Relaxed crystal structures

Zr7O8N4 (P1), relaxed in HSE06:
{"group": "P1", "cell": {"a": 6.182, "b": 6.21, "c": 6.283, "alpha": 99.77, "beta": 99.29, "gamma": 99.23}, "sites": [["Zr", "1a", 0, 0, 0], ["Zr", "1a", 0.0906, 0.5736, 0.2778], ["Zr", "1a", 0.3053, 0.1648, 0.5506], ["Zr", "1a", 0.3957, 0.7413, 0.7909], ["Zr", "1a", 0.5471, 0.2563, 0.1103], ["Zr", "1a", 0.6859, 0.8817, 0.419], ["Zr", "1a", 0.8246, 0.4722, 0.7256], ["O", "1a", 0.0132, 0.9681, 0.3306], ["O", "1a", 0.1146, 0.4555, 0.5891], ["O", "1a", 0.1162, 0.6813, 0.9882], ["O", "1a", 0.2637, 0.3107, 0.2321], ["O", "1a", 0.508, 0.4418, 0.8383], ["O", "1a", 0.603, 0.9334, 0.0882], ["O", "1a", 0.7591, 0.5646, 0.2907], ["O", "1a", 0.8631, 0.2854, 0.9818], ["N", "1a", 0.2703, 0.0511, 0.8426], ["N", "1a", 0.3619, 0.8038, 0.4707], ["N", "1a", 0.628, 0.211, 0.4777], ["N", "1a", 0.7651, 0.7952, 0.7305]]}

Zr7O10(NO)F9 (P3c1), relaxed in HSE06:
{"group": "P3c1", "cell": {"a": 6.347, "c": 22.014}, "sites": [["Zr", "2c", "2/3", "1/3", 0], ["Zr", "6d", 0.3763, 0.0013, 0.1588], ["Zr", "6d", 0.3657, -0.0033, 0.3463], ["O", "6d", 0.7458, 0.0071, 0.1464], ["O", "6d", 0.7428, 0.0014, 0.3498], ["O", "2b", "1/3", "2/3", 0.1406], ["O", "2b", "1/3", "2/3", 0.3727], ["O", "2c", "2/3", "1/3", 0.182], ["O", "2c", "2/3", "1/3", 0.3279], ["F", "6d", 0.4406, 0.067, 0.0581], ["F", "6d", 0.4142, 0.0741, 0.4482], ["F", "6d", 0.3354, 0.935, 0.2506], ["N", "2a", 0, 0, 0.0707], ["O", "2a", 0, 0, 1.0213]]}

Na15Zr8ClO24 (Cm), relaxed in HSE06:
{"group": "Cm", "cell": {"a": 11.237, "b": 19.657, "c": 6.771, "beta": 124.28}, "sites": [["Zr", "4b", -0.0024, 0.0902, -0.0299], ["Zr", "4b", 0.5, 0.0826, 0], ["Zr", "4b", 0.2583, 0.1702, 0.0038], ["Zr", "4b", 0.7483, 0.1646, -0.0067], ["Na", "2a", 0.2456, 0, -0.0113], ["Na", "2a", 0.7449, 0, -0.0122], ["Na", "4b", 0.0009, 0.2514, -0.0048], ["Cl", "2a", 0.1553, 0, 0.4553], ["Na", "2a", 0.7453, 0, 0.5001], ["Na", "4b", -0.0007, 0.2518, 0.5032], ["Na", "4b", 0.2455, 0.1637, 0.4931], ["Na", "4b", 0.7396, 0.1721, 0.4863], ["Na", "4b", -0.0109, 0.0867, 0.4899], ["Na", "4b", 0.4834, 0.0778, 0.4894], ["O", "2a", -0.0035, 0, 0.19], ["O", "2a", 0.5024, 0, 0.2069], ["O", "4b", 0.2579, 0.2533, 0.2049], ["O", "2a", 0.9913, 0, 0.7899], ["O", "2a", 0.4985, 0, 0.8041], ["O", "4b", 0.2435, 0.2526, 0.7881], ["O", "4b", 0.2204, 0.0982, 0.183], ["O", "4b", 0.7282, 0.0933, 0.206], ["O", "4b", 0.4811, 0.1588, 0.2148], ["O", "4b", 0.9769, 0.1542, 0.1951], ["O", "4b", 0.2819, 0.0995, 0.808], ["O", "4b", 0.7727, 0.0926, 0.7846], ["O", "4b", 0.0183, 0.1607, 0.7764], ["O", "4b", 0.5237, 0.1547, 0.7906]]}

K15Zr8ClO24 (P1), relaxed in HSE06:
{"group": "P1", "cell": {"a": 10.564, "b": 7.049, "c": 11.758, "alpha": 89.88, "beta": 89.46, "gamma": 90.14}, "sites": [["Zr", "1a", 0, 0.085, 0.125], ["Zr", "1a", 0.007, 0.9255, 0.3795], ["Zr", "1a", 0.008, 0.1083, 0.6264], ["Zr", "1a", -0.0081, 0.9212, 0.8724], ["Zr", "1a", 0.4953, 0.5974, 0.103], ["Zr", "1a", 0.5094, 0.4171, 0.3529], ["Zr", "1a", 0.5076, 0.6013, 0.6027], ["Zr", "1a", 0.4997, 0.4177, 0.8526], ["O", "1a", -0.0332, 0.3789, 0.1439], ["O", "1a", 0.0093, 0.6614, 0.4098], ["O", "1a", 0.0204, 0.3721, 0.6496], ["O", "1a", -0.031, 0.6572, 0.8812], ["O", "1a", 0.5004, 0.8629, 0.0734], ["O", "1a", 0.5117, 0.1516, 0.3235], ["O", "1a", 0.5082, 0.8659, 0.5715], ["O", "1a", 0.4975, 0.1524, 0.8224], ["O", "1a", 0.1195, 0.0175, -0.0014], ["O", "1a", 0.8694, 0.0272, -0.0008], ["O", "1a", 0.1257, 1.043, 0.2523], ["O", "1a", 0.881, 0.9668, 0.2404], ["O", "1a", 0.1348, 0.0227, 0.4994], ["O", "1a", 0.8819, 0.0444, 0.4926], ["O", "1a", 0.1253, 0.9868, 0.7475], ["O", "1a", 0.8725, 1.0173, 0.7456], ["O", "1a", 0.6245, 0.4883, -0.0172], ["O", "1a", 0.3744, 0.4841, -0.0164], ["O", "1a", 0.6307, 0.5277, 0.2298], ["O", "1a", 0.3802, 0.5241, 0.2397], ["O", "1a", 0.6362, 0.4959, 0.4819], ["O", "1a", 0.3836, 0.4844, 0.487], ["O", "1a", 0.6311, 0.5235, 0.7325], ["O", "1a", 0.3782, 0.5385, 0.7351], ["Cl", "1a", 0.1069, 0.4876, 0.127], ["K", "1a", 0.8176, 0.6682, 0.0951], ["K", "1a", 0.1791, 0.382, 0.3735], ["K", "1a", 0.8407, 0.3949, 0.3638], ["K", "1a", 0.1763, 0.6584, 0.6072], ["K", "1a", 0.8486, 0.6439, 0.622], ["K", "1a", 0.1612, 0.4063, 0.8599], ["K", "1a", 0.8252, 0.3638, 0.8588], ["K", "1a", 0.659, 0.1456, 0.1231], ["K", "1a", 0.3339, 0.1499, 0.1225], ["K", "1a", 0.6704, 0.8717, 0.3747], ["K", "1a", 0.3421, 0.8746, 0.3644], ["K", "1a", 0.6673, 0.1485, 0.619], ["K", "1a", 0.3419, 0.1393, 0.6281], ["K", "1a", 0.6575, 0.8729, 0.868], ["K", "1a", 0.3293, 0.8713, 0.886]]}

K23Zr12ClO36 (P1), relaxed in HSE06:
{"group": "P1", "cell": {"a": 10.54, "b": 7.028, "c": 17.645, "alpha": 89.9, "beta": 89.61, "gamma": 90.09}, "sites": [["Zr", "1a", 0, 0.085, 0.0833], ["Zr", "1a", 0.0069, 0.9251, 0.2533], ["Zr", "1a", 0.0076, 0.1044, 0.4191], ["Zr", "1a", 0.0045, 0.9215, 0.5852], ["Zr", "1a", 0.0028, 0.1049, 0.7507], ["Zr", "1a", 0.9908, 0.9196, 0.9151], ["Zr", "1a", 0.4946, 0.5971, 0.0673], ["Zr", "1a", 0.5087, 0.4172, 0.2339], ["Zr", "1a", 0.5087, 0.6023, 0.4004], ["Zr", "1a", 0.5061, 0.4211, 0.567], ["Zr", "1a", 0.502, 0.6003, 0.7337], ["Zr", "1a", 0.4971, 0.4166, 0.9004], ["O", "1a", 0.9674, 0.3792, 0.097], ["O", "1a", 0.0099, 0.6599, 0.2738], ["O", "1a", 0.0094, 0.3697, 0.4379], ["O", "1a", 0.004, 0.6559, 0.6035], ["O", "1a", 0.0102, 0.37, 0.7674], ["O", "1a", 0.969, 0.6553, 0.9237], ["O", "1a", 0.501, 0.863, 0.0476], ["O", "1a", 0.5083, 0.1512, 0.2143], ["O", "1a", 0.5084, 0.8674, 0.3797], ["O", "1a", 0.5071, 0.1557, 0.5464], ["O", "1a", 0.5023, 0.8659, 0.7133], ["O", "1a", 0.4956, 0.1506, 0.8806], ["O", "1a", 0.1194, 0.0202, 0.9985], ["O", "1a", 0.8688, 0.0263, 1], ["O", "1a", 0.1262, 0.0404, 0.1682], ["O", "1a", 0.8804, 0.9685, 0.1608], ["O", "1a", 0.1344, 0.0257, 0.3332], ["O", "1a", 0.881, 0.0403, 0.329], ["O", "1a", 0.1327, 0.9964, 0.4988], ["O", "1a", 0.8791, 0.9924, 0.4969], ["O", "1a", 0.1306, 0.0276, 0.6647], ["O", "1a", 0.8769, 0.0328, 0.664], ["O", "1a", 0.1227, 0.9831, 0.8307], ["O", "1a", 0.8691, 0.013, 0.8314], ["O", "1a", 0.623, 0.4862, 0.9872], ["O", "1a", 0.3725, 0.4859, 0.9875], ["O", "1a", 0.6304, 0.5255, 0.1519], ["O", "1a", 0.3795, 0.526, 0.1586], ["O", "1a", 0.6364, 0.4952, 0.3201], ["O", "1a", 0.3831, 0.4865, 0.3234], ["O", "1a", 0.6347, 0.5297, 0.4873], ["O", "1a", 0.3811, 0.5354, 0.4886], ["O", "1a", 0.6312, 0.4935, 0.6541], ["O", "1a", 0.3778, 0.488, 0.6544], ["O", "1a", 0.6266, 0.5256, 0.8204], ["O", "1a", 0.3732, 0.5318, 0.8211], ["Cl", "1a", 0.1074, 0.4885, 0.0847], ["K", "1a", 0.8173, 0.6671, 0.0625], ["K", "1a", 0.1794, 0.3815, 0.2471], ["K", "1a", 0.8403, 0.3913, 0.2412], ["K", "1a", 0.1736, 0.6527, 0.4071], ["K", "1a", 0.8443, 0.6469, 0.4073], ["K", "1a", 0.1702, 0.3768, 0.5723], ["K", "1a", 0.8407, 0.3782, 0.5726], ["K", "1a", 0.1694, 0.6495, 0.736], ["K", "1a", 0.8414, 0.6442, 0.7425], ["K", "1a", 0.1582, 0.4037, 0.907], ["K", "1a", 0.8243, 0.3653, 0.9026], ["K", "1a", 0.6591, 0.1469, 0.0802], ["K", "1a", 0.3341, 0.1477, 0.081], ["K", "1a", 0.6688, 0.8745, 0.248], ["K", "1a", 0.34, 0.8716, 0.2424], ["K", "1a", 0.6706, 0.1459, 0.4152], ["K", "1a", 0.3446, 0.143, 0.4143], ["K", "1a", 0.6694, 0.8752, 0.5821], ["K", "1a", 0.3419, 0.8805, 0.5824], ["K", "1a", 0.6638, 0.1465, 0.7459], ["K", "1a", 0.336, 0.1415, 0.7522], ["K", "1a", 0.6568, 0.8713, 0.9114], ["K", "1a", 0.3274, 0.8699, 0.9225]]}

Na21CaZr12O35(NO2) (Pm), relaxed in HSE06:
{"group": "Pm", "cell": {"a": 9.463, "b": 9.742, "c": 10.884, "beta": 113.55}, "sites": [["Na", "1a", 0, 0, 0], ["Na", "1a", 0.1611, 0, 0.3374], ["Na", "1a", 0.3271, 0, 0.6609], ["Na", "1a", 0.493, 0, 0.9834], ["Na", "1a", 0.6547, 0, 0.3218], ["Na", "1a", 0.8276, 0, 0.6608], ["Na", "1b", 0.1786, 0.5, 0.8354], ["Na", "1b", 0.3271, 0.5, 0.1615], ["Na", "1b", 0.6558, 0.5, 0.8445], ["Na", "1b", 0.8283, 0.5, 0.1613], ["Na", "1b", 0.9867, 0.5, 0.5008], ["Na", "2c", 0.1627, 0.3396, 0.3346], ["Na", "2c", 0.3335, 0.1567, 0.1619], ["Na", "2c", 0.4898, 0.3396, 0.9933], ["Na", "2c", 0.6739, 0.1638, 0.8241], ["Na", "2c", 0.9781, 0.163, 0.4979], ["Ca", "1b", 0.5259, 0.5, 0.5168], ["Zr", "2c", 0.0037, 0.3186, 0.0073], ["Zr", "2c", 0.1595, 0.1674, 0.827], ["Zr", "2c", 0.3271, 0.3278, 0.662], ["Zr", "2c", 0.4971, 0.1656, 0.4943], ["Zr", "2c", 0.6568, 0.3315, 0.3216], ["Zr", "2c", 0.8225, 0.1658, 0.1613], ["N", "1b", 0.8373, 0.5, 0.7283], ["O", "1a", 0.0826, 0, 0.6928], ["O", "1a", 0.239, 0, 0.9647], ["O", "1a", 0.4164, 0, 0.3564], ["O", "1a", 0.5728, 0, 0.6306], ["O", "1a", 0.7563, 0, 0.0246], ["O", "1a", 0.8983, 0, 0.2971], ["O", "1b", 0.0667, 0.5, 0.1251], ["O", "1b", 0.2631, 0.5, 0.5245], ["O", "1b", 0.4018, 0.5, 0.7972], ["O", "1b", 0.5794, 0.5, 0.1783], ["O", "1b", 0.7169, 0.5, 0.4413], ["O", "1b", 0.9011, 0.5, 0.8623], ["O", "1b", 0.9304, 0.5, 0.6827], ["O", "2c", 0.0515, 0.1835, 0.1562], ["O", "2c", 0.1175, 0.3055, 0.6723], ["O", "2c", 0.2145, 0.3147, 0.985], ["O", "2c", 0.2778, 0.184, 0.5061], ["O", "2c", 0.3818, 0.1849, 0.8185], ["O", "2c", 0.4416, 0.3213, 0.3439], ["O", "2c", 0.5427, 0.3117, 0.6477], ["O", "2c", 0.6055, 0.1843, 0.166], ["O", "2c", 0.7034, 0.1811, 0.4691], ["O", "2c", 0.7817, 0.3112, 0.0092], ["O", "2c", 0.8755, 0.3129, 0.3141], ["O", "2c", 0.9496, 0.183, 0.851]]}

Na15Zr8O24F (Cm), relaxed in HSE06:
{"group": "Cm", "cell": {"a": 11.225, "b": 19.625, "c": 6.708, "beta": 124.48}, "sites": [["Zr", "4b", -0.0024, 0.0906, -0.0299], ["Zr", "4b", 0.4926, 0.0822, -0.0159], ["Zr", "4b", 0.2545, 0.1702, -0.0043], ["Zr", "4b", 0.7454, 0.164, -0.0107], ["Na", "2a", 0.2432, 0, -0.0177], ["Na", "2a", 0.7394, 0, -0.0181], ["Na", "4b", -0.0025, 0.2516, -0.0116], ["F", "2a", 0.1246, 0, 0.433], ["Na", "2a", 0.7437, 0, 0.4903], ["Na", "4b", -0.0033, 0.251, 0.4947], ["Na", "4b", 0.2452, 0.1671, 0.4873], ["Na", "4b", 0.7375, 0.1704, 0.4805], ["Na", "4b", 0.0031, 0.0842, 0.4942], ["Na", "4b", 0.4792, 0.0771, 0.4797], ["O", "2a", -0.0085, 0, 0.1981], ["O", "2a", 0.4971, 0, 0.1956], ["O", "4b", 0.2541, 0.2531, 0.1999], ["O", "2a", 0.9914, 0, 0.7917], ["O", "2a", 0.4945, 0, 0.79], ["O", "4b", 0.2407, 0.2527, 0.7806], ["O", "4b", 0.2195, 0.0979, 0.1833], ["O", "4b", 0.7228, 0.0928, 0.1977], ["O", "4b", 0.4763, 0.1582, 0.2041], ["O", "4b", 0.9755, 0.1553, 0.1935], ["O", "4b", 0.2721, 0.0987, 0.7907], ["O", "4b", 0.7715, 0.0917, 0.7826], ["O", "4b", 0.0153, 0.1602, 0.7704], ["O", "4b", 0.5191, 0.1552, 0.7797]]}

Na21MgZr12O35(NO2) (Pm), relaxed in HSE06:
{"group": "Pm", "cell": {"a": 9.454, "b": 9.683, "c": 10.818, "beta": 113.22}, "sites": [["Na", "1a", 0, 0, 0], ["Na", "1a", 0.1616, 0, 0.3369], ["Na", "1a", 0.3281, 0, 0.6604], ["Na", "1a", 0.4945, 0, 0.9825], ["Na", "1a", 0.6538, 0, 0.3214], ["Na", "1a", 0.8282, 0, 0.6606], ["Na", "1b", 0.1777, 0.5, 0.8343], ["Na", "1b", 0.328, 0.5, 0.1615], ["Na", "1b", 0.6541, 0.5, 0.8257], ["Na", "1b", 0.8264, 0.5, 0.1589], ["Na", "1b", 0.9863, 0.5, 0.4969], ["Na", "2c", 0.1664, 0.3405, 0.3336], ["Na", "2c", 0.3351, 0.1566, 0.1613], ["Na", "2c", 0.4938, 0.3409, 0.9925], ["Na", "2c", 0.6739, 0.1669, 0.8217], ["Na", "2c", 0.9783, 0.1631, 0.4981], ["Mg", "1b", 0.5124, 0.5, 0.5065], ["Zr", "2c", 0.0047, 0.319, 0.0075], ["Zr", "2c", 0.1616, 0.1681, 0.8265], ["Zr", "2c", 0.3286, 0.33, 0.6598], ["Zr", "2c", 0.497, 0.1676, 0.4935], ["Zr", "2c", 0.6551, 0.3332, 0.3244], ["Zr", "2c", 0.822, 0.1666, 0.1625], ["N", "1b", 0.8412, 0.5, 0.7285], ["O", "1a", 0.0842, 0, 0.6917], ["O", "1a", 0.2412, 0, 0.9642], ["O", "1a", 0.4173, 0, 0.3553], ["O", "1a", 0.5725, 0, 0.6317], ["O", "1a", 0.7567, 0, 0.0259], ["O", "1a", 0.8981, 0, 0.2988], ["O", "1b", 0.0681, 0.5, 0.1272], ["O", "1b", 0.2653, 0.5, 0.5191], ["O", "1b", 0.4026, 0.5, 0.7969], ["O", "1b", 0.5824, 0.5, 0.1806], ["O", "1b", 0.6963, 0.5, 0.4485], ["O", "1b", 0.9116, 0.5, 0.8641], ["O", "1b", 0.93, 0.5, 0.6783], ["O", "2c", 0.051, 0.1833, 0.1575], ["O", "2c", 0.1194, 0.3072, 0.6713], ["O", "2c", 0.2161, 0.3145, 0.9854], ["O", "2c", 0.2798, 0.183, 0.5069], ["O", "2c", 0.385, 0.186, 0.8165], ["O", "2c", 0.4378, 0.3243, 0.3439], ["O", "2c", 0.5415, 0.3277, 0.6366], ["O", "2c", 0.6049, 0.1851, 0.1671], ["O", "2c", 0.7032, 0.1801, 0.4694], ["O", "2c", 0.782, 0.311, 0.0083], ["O", "2c", 0.8735, 0.3162, 0.3164], ["O", "2c", 0.9512, 0.183, 0.8501]]}

Na3Zr2ClO6 (Cm), relaxed in r2SCAN:
{"group": "Cm", "cell": {"a": 5.65, "b": 10.142, "c": 7.876, "beta": 128.99}, "sites": [["Zr", "4b", 0, 0.1744, 0], ["Na", "2a", 0.4777, 0, -0.0038], ["Na", "4b", 0.9645, 0.1983, 0.5144], ["Cl", "2a", 0.2507, 0, 0.4589], ["O", "2a", 0.9941, 0, 0.1861], ["O", "2a", 0.9817, 0, 0.8577], ["O", "4b", 0.466, 0.2009, 0.2006], ["O", "4b", 0.5129, 0.1966, 0.8121]]}

Na21CdZr12O35(NO2) (Pm), relaxed in HSE06:
{"group": "Pm", "cell": {"a": 9.471, "b": 9.722, "c": 10.872, "beta": 113.39}, "sites": [["Na", "1a", 0, 0, 0], ["Na", "1a", 0.1611, 0, 0.3368], ["Na", "1a", 0.3274, 0, 0.6603], ["Na", "1a", 0.4935, 0, 0.9826], ["Na", "1a", 0.6544, 0, 0.3212], ["Na", "1a", 0.8278, 0, 0.6613], ["Na", "1b", 0.179, 0.5, 0.8358], ["Na", "1b", 0.3276, 0.5, 0.1624], ["Na", "1b", 0.6554, 0.5, 0.8363], ["Na", "1b", 0.8277, 0.5, 0.1603], ["Na", "1b", 0.9852, 0.5, 0.499], ["Na", "2c", 0.1653, 0.3406, 0.3341], ["Na", "2c", 0.3335, 0.156, 0.1605], ["Na", "2c", 0.4913, 0.3399, 0.9924], ["Na", "2c", 0.6748, 0.1646, 0.8239], ["Na", "2c", 0.9768, 0.1637, 0.4978], ["Cd", "1b", 0.5265, 0.5, 0.5174], ["Zr", "2c", 0.0045, 0.3187, 0.0077], ["Zr", "2c", 0.1601, 0.1675, 0.8268], ["Zr", "2c", 0.3262, 0.3289, 0.6607], ["Zr", "2c", 0.4969, 0.1663, 0.4932], ["Zr", "2c", 0.6552, 0.3315, 0.3211], ["Zr", "2c", 0.8226, 0.1661, 0.1615], ["N", "1b", 0.8407, 0.5, 0.7299], ["O", "1a", 0.0827, 0, 0.6924], ["O", "1a", 0.2399, 0, 0.9644], ["O", "1a", 0.417, 0, 0.3564], ["O", "1a", 0.5721, 0, 0.6297], ["O", "1a", 0.7565, 0, 0.0248], ["O", "1a", 0.8981, 0, 0.2974], ["O", "1b", 0.0676, 0.5, 0.1262], ["O", "1b", 0.2553, 0.5, 0.5225], ["O", "1b", 0.4021, 0.5, 0.7962], ["O", "1b", 0.5796, 0.5, 0.1789], ["O", "1b", 0.7153, 0.5, 0.4432], ["O", "1b", 0.9068, 0.5, 0.8642], ["O", "1b", 0.9318, 0.5, 0.6824], ["O", "2c", 0.0513, 0.1832, 0.1567], ["O", "2c", 0.1179, 0.3055, 0.672], ["O", "2c", 0.2148, 0.3145, 0.9848], ["O", "2c", 0.2793, 0.1847, 0.5061], ["O", "2c", 0.3821, 0.1854, 0.8172], ["O", "2c", 0.4376, 0.3182, 0.3387], ["O", "2c", 0.5444, 0.3146, 0.6475], ["O", "2c", 0.6054, 0.1843, 0.1657], ["O", "2c", 0.7027, 0.1814, 0.4687], ["O", "2c", 0.7824, 0.3112, 0.009], ["O", "2c", 0.8736, 0.3136, 0.314], ["O", "2c", 0.9504, 0.1829, 0.8511]]}

Na21CaZr12O35(NO2) (Cm), relaxed in HSE06:
{"group": "Cm", "cell": {"a": 17.045, "b": 9.738, "c": 11.791, "beta": 109.88}, "sites": [["Zr", "4b", 0.997, 0.1812, 0.992], ["Zr", "4b", 0.3329, 0.1679, 0.003], ["Zr", "4b", 0.6684, 0.1672, 0.0031], ["Zr", "4b", -0.0007, 0.1696, 0.5072], ["Zr", "4b", 0.3362, 0.1686, 0.5121], ["Zr", "4b", 0.6666, 0.1656, 0.5023], ["Na", "2a", 0.169, 0, 0.9916], ["Na", "2a", 0.4999, 0, -0.0017], ["Na", "2a", 0.8347, 0, 0.0031], ["Ca", "2a", 0.1615, 0, 0.4742], ["Na", "2a", 0.4995, 0, 0.5023], ["Na", "2a", 0.8356, 0, 0.5113], ["Na", "2a", 0.9819, 0, 0.2459], ["Na", "2a", 0.3297, 0, 0.2578], ["Na", "2a", 0.6642, 0, 0.2506], ["Na", "4b", 0.5046, 0.1647, 0.2486], ["Na", "4b", 0.8212, 0.1664, 0.2641], ["Na", "2a", 0.003, 0, 0.7543], ["Na", "2a", 0.3346, 0, 0.7546], ["Na", "2a", 0.6671, 0, 0.7531], ["Na", "4b", 0.1689, 0.1602, 0.7503], ["Na", "4b", 0.5055, 0.1553, 0.751], ["Na", "4b", 0.83, 0.1598, 0.7527], ["N", "2a", 0.1269, 0, 0.2172], ["O", "2a", 0.1879, 0, 0.192], ["O", "2a", 0.0582, 0, 0.1201], ["O", "2a", 0.3999, 0, 0.1068], ["O", "2a", 0.7328, 0, 0.1105], ["O", "4b", 0.9215, 0.1883, 0.1], ["O", "4b", 0.2577, 0.1941, 0.1015], ["O", "4b", 0.5833, 0.1823, 0.097], ["O", "2a", 0.9397, 0, 0.9017], ["O", "2a", 0.2683, 0, 0.8957], ["O", "2a", 0.6036, 0, 0.8962], ["O", "4b", 0.083, 0.1842, 0.8988], ["O", "4b", 0.4142, 0.184, 0.8925], ["O", "4b", 0.7484, 0.1853, 0.896], ["O", "2a", 0.071, 0, 0.6058], ["O", "2a", 0.4057, 0, 0.6201], ["O", "2a", 0.7317, 0, 0.6112], ["O", "4b", 0.923, 0.1849, 0.6154], ["O", "4b", 0.248, 0.1787, 0.6054], ["O", "4b", 0.5861, 0.1845, 0.6082], ["O", "2a", 0.933, 0, 0.4035], ["O", "2a", 0.2765, 0, 0.421], ["O", "2a", 0.6005, 0, 0.3962], ["O", "4b", 0.0782, 0.188, 0.4046], ["O", "4b", 0.4127, 0.1874, 0.4053], ["O", "4b", 0.7519, 0.1814, 0.4128]]}

Na21CaZr12O35(NO2) (Cm), relaxed in HSE06:
{"group": "Cm", "cell": {"a": 16.995, "b": 9.815, "c": 11.784, "beta": 110.18}, "sites": [["Zr", "4b", 0.997, 0.191, 0.994], ["Zr", "4b", 0.329, 0.1664, 0.0014], ["Zr", "4b", 0.6658, 0.1638, -0.0023], ["Zr", "4b", 0.9946, 0.169, 0.5067], ["Zr", "4b", 0.3306, 0.1679, 0.5064], ["Zr", "4b", 0.6615, 0.1657, 0.4998], ["Na", "2a", 0.1643, 0, 1.0046], ["Na", "2a", 0.4915, 0, 0.9831], ["Na", "2a", 0.8344, 0, -0.0018], ["Ca", "2a", 0.1557, 0, 0.4686], ["Na", "2a", 0.494, 0, 0.4985], ["Na", "2a", 0.8303, 0, 0.5086], ["Na", "2a", 0.9687, 0, 0.2399], ["Na", "2a", 0.3173, 0, 0.2477], ["Na", "2a", 0.655, 0, 0.2404], ["Na", "4b", 0.4991, 0.1628, 0.2493], ["Na", "4b", 0.8141, 0.1675, 0.2616], ["Na", "2a", 0.002, 0, 0.7591], ["Na", "2a", 0.3276, 0, 0.7487], ["Na", "2a", 0.6637, 0, 0.7472], ["Na", "4b", 0.1643, 0.159, 0.7496], ["Na", "4b", 0.5019, 0.1547, 0.7462], ["Na", "4b", 0.8252, 0.166, 0.7476], ["N", "2a", 0.1112, 0, 0.2331], ["O", "4b", 0.0974, 0.1064, 0.174], ["O", "2a", 0.3957, 0, 0.1054], ["O", "2a", 0.7334, 0, 0.1061], ["O", "4b", 0.9196, 0.1902, 0.0995], ["O", "4b", 0.2518, 0.189, 0.0988], ["O", "4b", 0.5786, 0.1603, 0.0841], ["O", "2a", 0.9516, 0, 0.9224], ["O", "2a", 0.2641, 0, 0.8944], ["O", "2a", 0.6026, 0, 0.887], ["O", "4b", 0.0807, 0.1862, 0.8973], ["O", "4b", 0.4095, 0.1839, 0.8893], ["O", "4b", 0.7474, 0.1858, 0.8937], ["O", "2a", 0.0661, 0, 0.6057], ["O", "2a", 0.3992, 0, 0.6146], ["O", "2a", 0.7283, 0, 0.6088], ["O", "4b", 0.9171, 0.1867, 0.6134], ["O", "4b", 0.2429, 0.1772, 0.601], ["O", "4b", 0.5817, 0.1844, 0.6075], ["O", "2a", 0.9278, 0, 0.4027], ["O", "2a", 0.2707, 0, 0.4097], ["O", "2a", 0.5952, 0, 0.3941], ["O", "4b", 0.0727, 0.1896, 0.405], ["O", "4b", 0.4078, 0.1892, 0.4023], ["O", "4b", 0.7463, 0.1818, 0.4096]]}
